Relaxed surfaces of CdZn3Te4 (P-43m)

Miller indices refer to the conventional cell with roughly a = 6.3 Å. A slab's termination, or an adsorbate's site, needn't be the most stable one. Unless it was free, the lattice is the bulk crystal's, which may come from another functional.

A (110) slab (3 Cd, 12 Te and 9 Zn atoms), relaxed in r2SCAN+rVV10 with the first 8 atoms held:
24
Lattice="6.1919 0 0 0 8.7567 0 0 0 25.4113" pbc="T T F"
Te 1.608 4.378 11.568
Te 1.608 0 11.739
Zn 3.096 2.189 11.654
Zn 3.096 6.567 11.654
Zn 0 0 13.843
Te 4.583 2.104 13.843
Cd 0 4.378 13.843
Te 4.583 6.653 13.843
Te 1.648 0 6.966
Te 1.404 4.378 7.158
Zn 2.678 2.218 7.83
Zn 2.678 6.539 7.83
Cd 0.127 0 9.32
Zn 0.045 4.378 9.405
Te 4.641 2.259 9.515
Te 4.641 6.498 9.515
Te 1.649 0 15.923
Zn 3.158 2.184 16.101
Te 1.64 4.378 16.104
Zn 3.158 6.572 16.101
Zn 5.752 4.378 17.633
Cd 5.769 0 17.718
Te 4.439 2.298 18.386
Te 4.439 6.459 18.386

A (100) slab (3 Cd, 12 Te and 9 Zn atoms), relaxed in r2SCAN+rVV10:
24
Lattice="6.1919 0 0 0 6.1919 0 0 0 32.9557" pbc="T T F"
Zn 3.096 0 8.585
Te 4.719 1.829 8.609
Te 1.473 4.363 8.609
Cd 0 0 10.215
Zn 3.096 3.096 10.325
Te 1.603 1.575 11.899
Te 4.588 4.616 11.899
Zn 3.096 0 13.406
Zn 0 3.096 13.364
Te 4.589 1.619 14.871
Te 1.603 4.573 14.871
Cd 0 0 16.478
Zn 3.096 3.096 16.478
Te 1.619 1.603 18.085
Te 4.573 4.589 18.085
Zn 0 3.096 19.55
Zn 3.096 0 19.591
Te 4.616 1.603 21.057
Te 1.575 4.588 21.057
Zn 3.096 3.096 22.63
Cd 0 0 22.741
Te 1.829 1.473 24.347
Te 4.363 4.719 24.347
Zn 0 3.096 24.371

A (210) slab (4 Cd, 16 Te and 12 Zn atoms), relaxed in r2SCAN+rVV10 with the first 14 atoms held:
32
Lattice="6.1919 0 0 0 13.8455 0 0 0 26.8409" pbc="T T F"
Zn 3.096 5.538 11.344
Zn 0 12.461 11.344
Te 4.583 0.611 12.009
Te 1.608 7.588 12.117
Cd 0 2.769 12.728
Zn 3.096 9.692 12.728
Te 1.608 11.796 13.339
Te 4.583 4.927 13.448
Zn 3.096 0 14.113
Zn 0 6.923 14.113
Te 4.583 8.918 14.778
Te 1.608 2.05 14.886
Zn 3.096 4.154 15.497
Cd 0 11.076 15.497
Te 4.214 2.31 7.775
Cd 6.054 0.534 8.354
Te 4.328 6.233 9.107
Zn 5.6 4.033 9.175
Te 1.745 12.846 9.324
Zn 2.987 1.257 9.952
Cd 5.72 8.187 10.431
Te 1.554 3.469 10.53
Te 4.467 10.584 10.626
Te 1.392 6.095 16.231
Te 4.571 13.266 16.2
Zn 2.596 8.349 16.34
Zn 6.118 1.509 16.888
Te 4.757 3.673 17.563
Zn 2.544 12.491 17.631
Te 1.477 10.19 17.769
Zn 3.024 2.077 18.267
Te 1.277 0.491 18.991

A (310) slab (6 Cd, 24 Te and 18 Zn atoms), relaxed in r2SCAN+rVV10 with the first 24 atoms held:
48
Lattice="6.1919 0 0 0 19.5805 0 0 0 29.0654" pbc="T T F"
Te 4.583 7.756 12.047
Zn 3.096 2.937 12.085
Zn 3.096 12.727 12.085
Te 4.583 17.699 12.123
Te 1.608 4.933 12.988
Zn 0 0 13.064
Cd 0 9.79 13.064
Te 1.608 14.647 13.141
Te 4.583 1.882 14.005
Zn 3.096 6.853 14.043
Zn 3.096 16.643 14.043
Te 4.583 11.825 14.081
Te 1.608 18.64 14.946
Cd 0 3.916 15.022
Zn 0 13.706 15.022
Te 1.608 8.773 15.099
Zn 3.096 0.979 16.001
Te 4.583 5.951 16.039
Zn 3.096 10.769 16.001
Te 4.583 15.588 15.963
Te 1.608 12.766 16.904
Zn 0 7.832 16.98
Cd 0 17.622 16.98
Te 1.608 2.899 17.057
Te 4.319 19.569 7.992
Zn 6.141 18.008 8.498
Te 1.765 16.458 9.026
Cd 5.652 1.78 9.665
Te 4.328 4.104 10.039
Te 4.381 13.71 9.959
Zn 3.04 18.507 10.123
Zn 0.016 12.149 10.46
Te 1.838 10.625 11.037
Cd 6.155 15.608 11.081
Te 1.597 0.911 11.16
Zn 5.741 5.557 11.609
Zn 2.623 5.175 17.486
Te 4.586 9.753 17.921
Te 4.757 0.298 17.983
Zn 3.075 14.714 17.954
Zn 3.1 18.194 18.605
Te 1.277 6.73 19.032
Cd 6.163 11.847 19
Te 1.456 16.452 19.142
Zn 2.568 8.9 19.298
Te 4.682 14.03 20.006
Zn 3.073 12.265 20.535
Te 1.467 10.487 21.063
